Relaxed surfaces of OsLa4 (I41/amd)

Miller indices refer to the conventional cell with roughly a = 8.7 Å, c = 7.7 Å. A slab's termination, or an adsorbate's site, needn't be the most stable one. Unless it was free, the lattice is the bulk crystal's, which may come from another functional.

A (112) slab (24 La and 6 Os atoms), relaxed in LDA with the first 14 atoms held:
30
Lattice="7.4377 0 0 0 12.352 0 0 0 25.7352" pbc="T T F"
La 0.21 5.879 11.032
La 3.929 6.473 11.032
La 1.08 0.297 11.261
La 4.799 12.055 11.261
La 5.577 3.385 12.422
La 1.859 8.967 12.422
Os 3.659 1.544 12.868
Os 7.378 10.808 12.868
La 1.741 3.385 13.313
La 5.46 8.967 13.313
La 6.239 0.297 14.474
La 2.52 12.055 14.474
La 7.108 5.879 14.703
La 3.389 6.473 14.703
La 2.509 5.728 7.912
La 6.227 6.624 7.912
La 6.862 2.892 8.864
La 3.143 9.46 8.864
Os 5.05 4.677 9.422
Os 1.332 7.675 9.422
La 3.112 2.805 9.927
La 6.831 9.547 9.927
La 4.206 2.805 15.808
La 0.487 9.547 15.808
Os 2.268 4.677 16.313
Os 5.987 7.675 16.313
La 0.456 2.892 16.872
La 4.175 9.46 16.872
La 4.81 5.728 17.823
La 1.091 6.624 17.823

A (001) slab (24 La and 6 Os atoms), relaxed in LDA with the first 10 atoms held:
30
Lattice="8.7342 0 0 0 8.7342 0 0 0 27.3988" pbc="T T F"
La 4.367 0.42 11.964
La 4.367 3.947 11.964
Os 4.367 6.551 12.663
La 1.763 6.551 13.362
La 6.971 6.551 13.362
La 1.763 2.184 14.037
La 6.971 2.184 14.037
Os 4.367 2.184 14.736
La 4.367 4.787 15.434
La 4.367 8.314 15.434
La 0 4.616 7.912
La 0 8.485 7.912
Os 0 2.184 9.213
La 2.645 2.184 9.393
La 6.089 2.184 9.393
La 2.673 6.551 9.856
La 6.062 6.551 9.856
Os 0 6.551 10.095
La 0 0.327 11.415
La 0 4.04 11.415
La 0 4.694 15.984
La 0 8.407 15.984
Os 0 2.184 17.304
La 2.673 2.184 17.543
La 6.062 2.184 17.543
La 2.645 6.551 18.005
La 6.089 6.551 18.005
Os 0 6.551 18.186
La 0 0.249 19.486
La 0 4.118 19.486

A (103) slab (32 La and 8 Os atoms), relaxed in LDA with the first 12 atoms held:
40
Lattice="8.7342 0 0 -4.3671 13.7412 0 0 0 26.8512" pbc="T T F"
La 2.184 3.243 11.645
La -2.184 8.412 12.572
La 4.787 0.937 13.089
La 8.314 0.937 13.089
Os 2.184 5.515 13.096
La 2.184 8.208 13.215
La -2.184 11.774 13.636
Os 2.184 0.726 13.755
La -0.42 5.304 13.763
La 4.787 5.304 13.763
La 2.184 11.571 14.279
La 2.184 2.998 15.207
La -0.222 11.594 7.886
La 4.589 11.594 7.886
La 2.184 8.627 8.59
La -2.184 8.399 8.944
Os 2.184 11.211 9.184
Os -2.184 10.952 9.895
La 2.184 13.695 10.219
La 0.427 6.345 10.523
La 3.94 6.345 10.523
La -2.184 13.603 10.563
La 6.551 3.496 11.037
Os 6.551 6.13 11.21
La 0.285 10.547 11.221
La 4.082 10.547 11.221
Os 6.551 0.111 15.641
La -0.285 9.435 15.63
La 4.652 9.435 15.63
La 6.551 2.745 15.815
La 2.184 6.38 16.288
La -3.94 13.637 16.328
La -0.427 13.637 16.328
La 6.551 6.287 16.632
Os 2.184 9.03 16.956
Os -2.184 8.771 17.667
La 2.184 11.583 17.907
La -2.184 11.355 18.262
La 0.222 8.388 18.965
La 4.145 8.388 18.965
